Relaxed surfaces of TiO2 (C2/m)

Miller indices refer to the conventional cell with roughly a = 12.2 Å, b = 3.8 Å, c = 6.6 Å, beta = 107.0°. A slab's termination, or an adsorbate's site, needn't be the most stable one. Unless it was free, the lattice is the bulk crystal's, which may come from another functional.

A (001) slab (16 O and 8 Ti atoms), relaxed in r2SCAN+U:
24
Lattice="3.7439 0 0 -1.872 6.1072 0 0 0 25.6359" pbc="T T F"
O 0 0.011 7.359
O 0 3.85 7.539
O 1.872 2.238 7.597
Ti 0 1.77 7.892
Ti 1.872 4.333 7.89
O 0 1.638 9.701
O 1.872 4.462 9.664
Ti 0 1.84 11.473
O 0 3.843 11.547
Ti 1.872 4.328 11.49
O 1.872 2.215 11.863
O 0 0.007 12.003
O 1.872 4.181 13.632
O 0 1.973 13.773
O 1.872 0.345 14.089
Ti 1.872 5.967 14.146
Ti 1.872 2.348 14.163
O 1.872 2.55 15.935
O 1.872 5.834 15.972
Ti 1.872 2.419 17.744
Ti 1.872 5.963 17.746
O 0 1.95 18.039
O 1.872 0.339 18.097
O 1.872 4.177 18.277

A (110) slab (24 O and 12 Ti atoms), relaxed in r2SCAN+U:
36
Lattice="6.3877 0 0 -1.8346 6.2992 0 0 0 24.4054" pbc="T T F"
O 1.137 4.46 7.311
O 2.858 2.294 7.815
O 4.905 0.072 7.92
Ti 2.816 4.545 8.024
O 4.703 3.922 8.128
Ti 4.622 1.822 8.45
O 0.095 2.311 8.838
Ti 0.015 4.375 8.773
O -0.193 6.227 9.024
Ti 1.814 1.658 9.267
O 2.039 4.175 9.625
O 3.801 1.618 10.022
O -0.17 4.202 10.831
O 1.623 1.948 11.249
Ti 1.694 4.272 11.564
O 1.884 5.991 11.877
Ti 3.541 1.541 12.003
O 3.459 3.648 11.967
O 5.287 2.012 12.438
Ti -1.183 4.119 12.402
O -1.36 5.968 12.528
Ti 0.664 1.388 12.842
O 0.736 3.712 13.157
O 2.528 1.458 13.574
O 4.946 4.042 14.383
O 0.32 1.486 14.78
Ti 0.545 4.002 15.138
O 0.717 5.732 15.382
Ti 2.344 1.285 15.632
O 2.263 3.349 15.567
Ti 4.124 3.839 15.956
O 4.044 1.738 16.277
Ti 5.93 1.115 16.381
O 3.841 5.588 16.485
O -0.499 3.366 16.591
O 1.222 1.2 17.095

A (40-1) slab (32 O and 16 Ti atoms), relaxed in r2SCAN+U:
48
Lattice="3.7439 0 0 1.872 12.7517 0 0 0 25.8932" pbc="T T F"
O 3.744 2.422 7.324
O 1.872 4.476 7.422
Ti 3.744 4.327 7.807
O 1.872 8.657 8.042
O 3.744 6.362 8.152
O 1.872 12.374 8.304
Ti 3.744 8.029 8.504
Ti 1.872 10.643 8.653
Ti 3.744 1.503 8.79
O 3.744 10.275 8.775
O 1.872 1.387 9.386
O 3.744 3.611 9.52
O 3.744 8.154 10.373
O 1.872 10.311 10.503
Ti 3.744 10.22 11.02
O 3.744 1.499 11.101
Ti 1.872 1.055 11.307
Ti 3.744 3.748 11.376
O 3.744 12.013 11.357
O 3.744 5.528 11.542
O 1.872 3.292 11.719
Ti 3.744 7.283 12.06
O 1.872 7.258 12.509
O 3.744 9.377 12.601
O 1.872 1.2 13.292
O 3.744 3.319 13.384
Ti 1.872 3.295 13.833
O 3.744 7.286 14.174
O 1.872 5.05 14.351
Ti 1.872 6.83 14.517
O 3.744 11.317 14.536
Ti 3.744 9.523 14.586
O 1.872 9.078 14.792
Ti 1.872 0.358 14.873
O 3.744 0.267 15.39
O 1.872 2.424 15.521
O 1.872 6.967 16.373
O 3.744 9.19 16.507
O 1.872 0.303 17.118
Ti 1.872 9.074 17.103
Ti 1.872 12.686 17.24
Ti 1.872 2.549 17.389
O 1.872 10.956 17.589
O 1.872 4.216 17.741
O 3.744 1.921 17.851
Ti 1.872 6.251 18.086
O 3.744 6.102 18.472
O 1.872 8.156 18.57

A (111) slab (32 O and 16 Ti atoms), relaxed in r2SCAN+U:
48
Lattice="6.3877 0 0 -0.7374 7.5179 0 0 0 27.5755" pbc="T T F"
O 2.304 6.034 7.474
O 5.697 5.795 7.835
Ti 3.978 6.463 8.178
O 4.831 0.713 8.57
Ti 0.921 5.877 8.675
O 0.893 7.425 9.592
O 2.885 2.509 9.708
O 3.607 5.637 9.687
Ti 4.614 1.763 10.059
O 1.078 4.641 10.14
O 0.102 1.99 10.512
Ti 1.811 1.307 10.722
Ti 2.961 4.387 10.864
O 4.702 3.58 11.005
O 3.812 0.716 11.269
Ti 0.045 3.762 11.659
O 1.936 3.082 12.044
O 2.982 5.592 12.212
O 1.624 0.448 12.528
O -0.171 5.323 12.629
Ti 2.832 7.234 12.955
O -0.169 2.617 13.199
O 4.554 7.468 13.613
Ti -0.086 6.747 13.702
Ti 1.707 2.372 13.874
O 3.455 1.651 13.963
O 1.79 6.503 14.376
Ti 5.177 1.886 14.621
O 1.793 3.797 14.947
O 0.735 1.154 15.048
O 5.027 3.528 15.364
O -0.314 6.037 15.532
Ti 1.576 5.357 15.916
O 4.935 0.885 16.306
O 3.307 5.539 16.57
Ti 5.048 4.733 16.712
Ti 0.548 0.294 16.853
O 1.52 7.13 17.063
O 0.543 4.479 17.436
Ti 3.395 7.357 17.516
O 4.402 3.483 17.889
O 5.124 6.61 17.868
O 0.728 1.694 17.983
Ti 0.701 3.242 18.9
O 3.915 0.889 19.005
Ti 4.03 2.657 19.398
O 2.312 3.324 19.741
O 5.705 3.085 20.101

A (100) slab (16 O and 8 Ti atoms), relaxed in r2SCAN+U with the first 10 atoms held:
24
Lattice="3.7439 0 0 0 6.5609 0 0 0 25.0137" pbc="T T F"
Ti 1.872 5.935 10.233
O 0 2.35 10.885
O 1.872 4.324 10.956
Ti 1.872 2.506 11.331
O 1.872 0.442 11.823
O 1.872 2.546 13.19
Ti 1.872 0.483 13.683
O 0 0.638 14.129
O 1.872 5.225 14.058
Ti 1.872 3.614 14.78
O 0 0.593 7.392
O 0 3.47 7.973
Ti 0 5.464 8.016
O 1.872 5.371 8.334
Ti 0 1.912 8.777
O 1.872 1.584 9.37
O 0 6.138 9.798
O 0 3.411 15.216
O 1.872 1.405 15.644
Ti 0 1.076 16.237
O 1.872 4.179 16.68
Ti 0 4.085 16.998
O 0 6.08 17.041
O 0 2.396 17.622

A (60-1) slab (48 O and 24 Ti atoms), relaxed in r2SCAN+U:
72
Lattice="3.7439 0 0 1.872 18.8254 0 0 0 25.7195" pbc="T T F"
O 3.744 6.292 7.104
O 3.744 2.616 7.513
O 1.872 17.224 7.477
O 3.744 9.894 7.697
O 3.744 15.176 7.703
Ti 3.744 4.661 7.796
Ti 3.744 8.111 7.906
Ti 3.744 17.124 7.885
O 1.872 0.368 7.953
O 1.872 4.322 8.001
Ti 1.872 2.063 8.072
O 1.872 7.902 8.233
O 3.744 12.564 9.097
Ti 3.744 14.5 9.297
Ti 3.744 10.838 9.361
O 3.744 4.651 9.682
O 3.744 16.683 9.686
O 3.744 8.321 9.819
O 1.872 2.46 9.909
O 1.872 10.357 9.856
O 1.872 14.48 9.899
Ti 1.872 4.53 10.245
Ti 1.872 8.048 10.246
O 1.872 6.321 10.571
O 1.872 0.064 11.406
O 3.744 10.776 11.421
Ti 3.744 17.101 11.501
O 3.744 14.848 11.586
Ti 1.872 1.853 11.736
Ti 1.872 14.401 11.848
O 1.872 3.984 11.946
Ti 1.872 10.802 11.902
O 1.872 16.749 11.911
O 1.872 8.659 11.984
O 1.872 12.641 12.102
O 3.744 1.908 12.167
O 1.872 6.298 13.618
O 3.744 17.031 13.553
O 1.872 10.281 13.736
O 1.872 2.191 13.809
Ti 1.872 8.138 13.817
O 1.872 14.955 13.773
Ti 1.872 4.539 13.871
Ti 1.872 17.086 13.984
O 3.744 4.091 14.133
Ti 3.744 1.838 14.218
O 3.744 0.05 14.314
O 3.744 8.163 14.298
O 1.872 12.618 15.148
Ti 1.872 10.891 15.473
Ti 1.872 14.409 15.474
O 1.872 4.459 15.821
O 1.872 16.479 15.811
O 1.872 8.582 15.863
O 3.744 10.619 15.9
O 3.744 2.256 16.033
O 3.744 14.288 16.037
Ti 3.744 4.439 16.422
Ti 3.744 8.101 16.359
O 3.744 6.375 16.623
O 1.872 11.038 17.487
Ti 1.872 16.876 17.648
O 1.872 14.617 17.719
Ti 3.744 1.816 17.835
Ti 3.744 10.829 17.813
O 1.872 18.571 17.767
Ti 3.744 14.278 17.923
O 3.744 3.763 18.017
O 3.744 9.046 18.022
O 1.872 1.715 18.243
O 3.744 16.323 18.206
O 3.744 12.647 18.615

A (71-1) slab (56 O and 28 Ti atoms), relaxed in r2SCAN+U:
84
Lattice="7.554 0 0 0.4919 12.0113 0 0 0 24.926" pbc="T T F"
O 4.008 0.32 7.021
O 6.603 9.569 7.307
O 2.165 2.917 7.384
O 2.011 7.724 7.545
O 7.162 2.083 7.634
O 6.497 4.813 7.717
Ti 3.537 1.915 7.875
Ti 0.401 3.693 7.938
Ti 5.425 10.928 7.865
Ti 0.713 9.034 7.954
O 1.603 10.574 8.235
O 6.494 11.862 8.835
O 4.759 2.928 8.861
O 1.389 5.158 8.932
O 4.012 5.871 8.911
Ti 2.34 6.775 9.079
Ti 5.408 4.798 9.213
O 4.192 10.416 9.188
Ti 6.744 1.484 9.338
O 3.142 1.133 9.519
O 0.554 8.085 9.486
Ti 2.443 11.577 9.517
O 7.35 3.377 9.721
O 0.668 0.757 9.976
O 3.172 8 10.419
O 6.52 5.815 10.512
Ti 0.952 4.494 10.795
O 5.795 8.615 10.77
Ti 3.923 2.452 10.877
Ti 4.233 9.534 10.876
O 5.656 1.428 10.976
O 2.33 3.409 10.981
O 4.911 4.034 11.1
Ti 7.194 7.544 11.057
O 2.445 10.659 11.053
O 1.501 6.291 11.159
O 5.029 10.875 12.083
Ti 2.755 7.288 12.22
O 0.751 8.676 12.216
O 7.529 4.148 12.421
Ti 5.702 5.238 12.378
O 7.648 11.489 12.441
Ti 5.563 0.444 12.548
O 3.737 1.535 12.505
O 4.109 6.206 12.485
O 3.452 9.018 12.71
Ti 1.448 10.406 12.706
O 6.728 6.819 12.843
O 6.354 1.649 13.826
O 2.702 11.403 13.767
O 1.381 2.274 13.945
O 1.758 7.035 13.873
Ti 4.563 10.15 13.869
Ti 7.342 3.231 14.049
O 5.609 4.255 13.95
Ti 7.524 8.16 14.05
Ti 2.759 1.189 14.131
O 5.962 9.08 14.156
O 5.237 11.879 14.414
O 1.031 9.694 14.507
O 3.043 4.926 14.95
O 3.915 2.306 15.205
O 0.57 4.55 15.407
Ti 1.76 6.117 15.409
O 3.649 9.609 15.44
Ti 4.521 4.199 15.588
Ti 5.858 0.885 15.713
O 7.565 7.278 15.738
Ti 1.863 10.919 15.847
O 2.323 0.525 15.994
O 7.745 11.823 16.015
O 6.507 2.755 16.065
O 5.263 5.833 16.091
O 2.6 7.12 16.691
Ti 3.31 1.99 16.988
Ti 3.49 8.661 16.972
Ti 0.174 3.768 17.051
Ti 6.332 6.767 17.061
O 4.768 0.87 17.209
O 4.103 3.6 17.292
O 2.192 9.971 17.381
O 1.546 2.766 17.542
O 5.154 8.125 17.619
O 7.257 5.363 17.905

A (60-1) slab (48 O and 24 Ti atoms), relaxed in r2SCAN+U:
72
Lattice="3.7439 0 0 1.872 18.8254 0 0 0 27.7549" pbc="T T F"
O 3.744 6.55 7.058
O 1.872 4.393 7.442
Ti 3.744 4.886 7.534
O 3.744 10.108 7.703
Ti 3.744 8.336 7.913
O 1.872 8.096 8.194
O 3.744 12.76 8.997
O 3.744 4.563 9.371
Ti 3.744 11.04 9.356
O 3.744 8.357 9.803
O 1.872 10.598 9.832
O 3.744 16.228 9.776
O 1.872 2.454 9.856
Ti 1.872 4.296 10.009
Ti 3.744 14.441 9.959
Ti 1.872 7.928 10.184
O 1.872 6.224 10.323
O 1.872 14.229 10.295
O 3.744 18.804 11.255
O 3.744 10.864 11.398
Ti 3.744 17.059 11.48
Ti 1.872 1.829 11.555
O 1.872 3.983 11.793
O 1.872 8.671 11.903
Ti 1.872 10.74 11.883
O 3.744 14.614 11.886
O 1.872 16.644 11.952
O 3.744 1.845 12.086
Ti 1.872 14.245 12.299
O 1.872 12.511 12.464
O 1.872 6.303 13.454
O 3.744 17.034 13.534
O 1.872 2.212 13.74
Ti 1.872 4.546 13.674
O 1.872 10.219 13.737
Ti 1.872 8.145 13.758
O 3.744 4.139 14.015
O 1.872 14.957 14.017
Ti 1.872 17.032 13.997
Ti 3.744 1.805 14.081
O 3.744 8.143 14.221
O 3.744 0.048 14.301
O 1.872 12.666 15.29
Ti 1.872 10.931 15.456
O 1.872 4.506 15.669
O 1.872 8.533 15.803
O 3.744 10.562 15.869
Ti 1.872 14.436 15.872
O 1.872 16.506 15.852
O 3.744 2.368 15.962
Ti 3.744 4.522 16.2
Ti 3.744 8.118 16.275
O 3.744 14.313 16.357
O 3.744 6.373 16.499
O 3.744 0.127 17.432
O 1.872 10.947 17.46
Ti 1.872 17.249 17.571
Ti 3.744 2.055 17.746
Ti 3.744 10.736 17.796
O 3.744 3.897 17.899
O 1.872 14.578 17.923
O 3.744 8.949 17.979
O 3.744 16.819 17.951
O 1.872 1.788 18.384
Ti 3.744 14.136 18.399
O 3.744 12.416 18.758
O 1.872 17.08 19.561
Ti 3.744 16.84 19.842
O 3.744 15.069 20.052
Ti 1.872 1.465 20.221
O 3.744 1.958 20.313
O 3.744 18.626 20.697

A (51-1) slab (48 O and 24 Ti atoms), relaxed in r2SCAN+U:
72
Lattice="7.554 0 0 -1.3637 9.3051 0 0 0 26.623" pbc="T T F"
O 5.322 1.431 7.246
O 2.322 3.437 7.366
O -0.263 5.738 7.378
Ti 3.988 2.605 7.854
Ti 1.044 4.586 8.042
O -1.187 8.602 7.964
O 4.945 4.036 8.335
Ti 6.13 0.212 8.384
Ti -0.081 7.249 8.495
O 3.656 8.145 8.502
O 1.77 6.133 8.658
O 3.606 1.62 9.277
O 0.037 3.808 9.386
Ti 5.628 4.897 9.779
O 0.942 8.296 9.833
Ti 2.888 7.102 9.889
O -0.792 6.454 9.988
O 6.399 1.06 10.067
O 4.179 5.9 10.199
Ti 2.942 0.631 10.681
O 1.39 1.584 10.712
Ti -0.094 2.56 10.836
O 3.198 8.626 10.957
O 5.661 3.716 11.142
O 1.731 6.341 11.39
Ti 0.045 7.476 11.653
O 5.918 8.289 11.83
Ti 5.924 0.102 11.924
O 3.993 1.521 12.049
O 0.692 3.687 12.211
O 0.979 8.894 12.396
O 6.627 1.814 12.575
O 3.323 4.262 12.595
Ti 4.693 3.172 12.742
Ti 1.734 5.205 12.822
O -0.144 6.247 13.022
O 3.723 8.942 13.601
Ti 3.209 0.679 13.801
Ti 0.25 2.712 13.881
O 1.62 1.622 14.028
O 5.87 4.07 14.048
O 2.6 6.295 14.227
O 4.251 2.197 14.412
O 0.95 4.363 14.574
Ti 6.573 5.782 14.699
O 5.215 6.9 14.793
Ti 3.535 7.713 14.97
O 1.848 8.848 15.233
O 6.836 2.168 15.481
O 0.382 6.563 15.666
Ti 5.037 3.324 15.787
O 3.553 4.3 15.911
Ti 2.001 5.253 15.942
O -0.599 9.289 16.424
O 6.098 4.824 16.556
O 4.372 8.735 16.635
Ti 0.692 8.087 16.734
Ti 6.869 0.987 16.844
O 2.637 6.893 16.79
O 4.906 2.075 17.237
O 1.337 4.264 17.346
O 1.81 9.056 17.965
O -0.076 7.044 18.121
Ti 3.661 7.94 18.128
Ti 6.367 5.672 18.239
O -0.002 1.848 18.288
Ti 3.899 1.298 18.581
O 4.766 6.588 18.659
Ti 0.955 3.279 18.769
O 5.206 0.146 19.245
O 2.621 2.447 19.257
O -0.379 4.453 19.378

A (30-1) slab (48 O and 24 Ti atoms), relaxed in r2SCAN+U:
72
Lattice="3.7439 0 0 0 19.8992 0 0 0 26.6693" pbc="T T F"
O 0 2.488 7.323
O 1.872 17.335 7.635
O 1.872 4.491 7.73
Ti 0 17.786 7.864
O 0 19.493 7.976
Ti 0 4.268 8.089
Ti 0 1.411 8.692
O 0 6.18 8.802
O 1.872 8.438 9.065
O 1.872 1.154 9.197
O 1.872 14.862 9.294
Ti 0 7.756 9.438
O 0 16.942 9.53
O 0 3.276 9.679
O 1.872 12.022 9.856
O 0 9.902 10.037
Ti 1.872 10.251 9.989
Ti 1.872 16.624 10.034
O 1.872 18.497 10.598
Ti 1.872 13.739 10.661
O 0 0.892 10.887
Ti 1.872 0.31 10.963
O 0 13.574 11.213
O 0 7.575 11.296
Ti 0 3.046 11.541
O 1.872 15.743 11.61
O 1.872 2.603 11.82
O 1.872 9.653 11.763
O 0 4.787 11.999
Ti 0 9.468 12.275
Ti 0 6.405 12.815
O 0 11.204 12.853
O 1.872 13.441 12.909
O 1.872 0.209 12.953
Ti 0 12.97 13.109
O 1.872 6.35 13.231
O 0 2.292 13.438
Ti 1.872 15.571 13.56
O 0 8.433 13.716
O 0 15.1 13.76
O 1.872 17.336 13.816
Ti 1.872 2.236 13.854
Ti 1.872 19.072 14.394
O 1.872 3.855 14.671
O 0 6.038 14.85
O 0 18.888 14.906
Ti 1.872 5.595 15.128
O 0 12.798 15.06
O 1.872 1.067 15.374
O 1.872 14.966 15.457
Ti 0 8.331 15.706
O 1.872 7.749 15.782
Ti 0 14.801 16.008
O 0 10.043 16.071
Ti 0 11.917 16.635
O 1.872 18.639 16.633
Ti 0 18.29 16.68
O 0 16.519 16.813
O 1.872 5.366 16.99
O 1.872 11.599 17.14
Ti 1.872 0.886 17.231
O 0 13.679 17.376
O 0 7.487 17.473
O 0 0.204 17.604
O 1.872 2.461 17.868
Ti 1.872 7.23 17.977
Ti 1.872 4.373 18.581
O 1.872 9.048 18.694
Ti 1.872 10.755 18.806
O 0 4.15 18.939
O 0 11.205 19.035
O 1.872 6.153 19.346
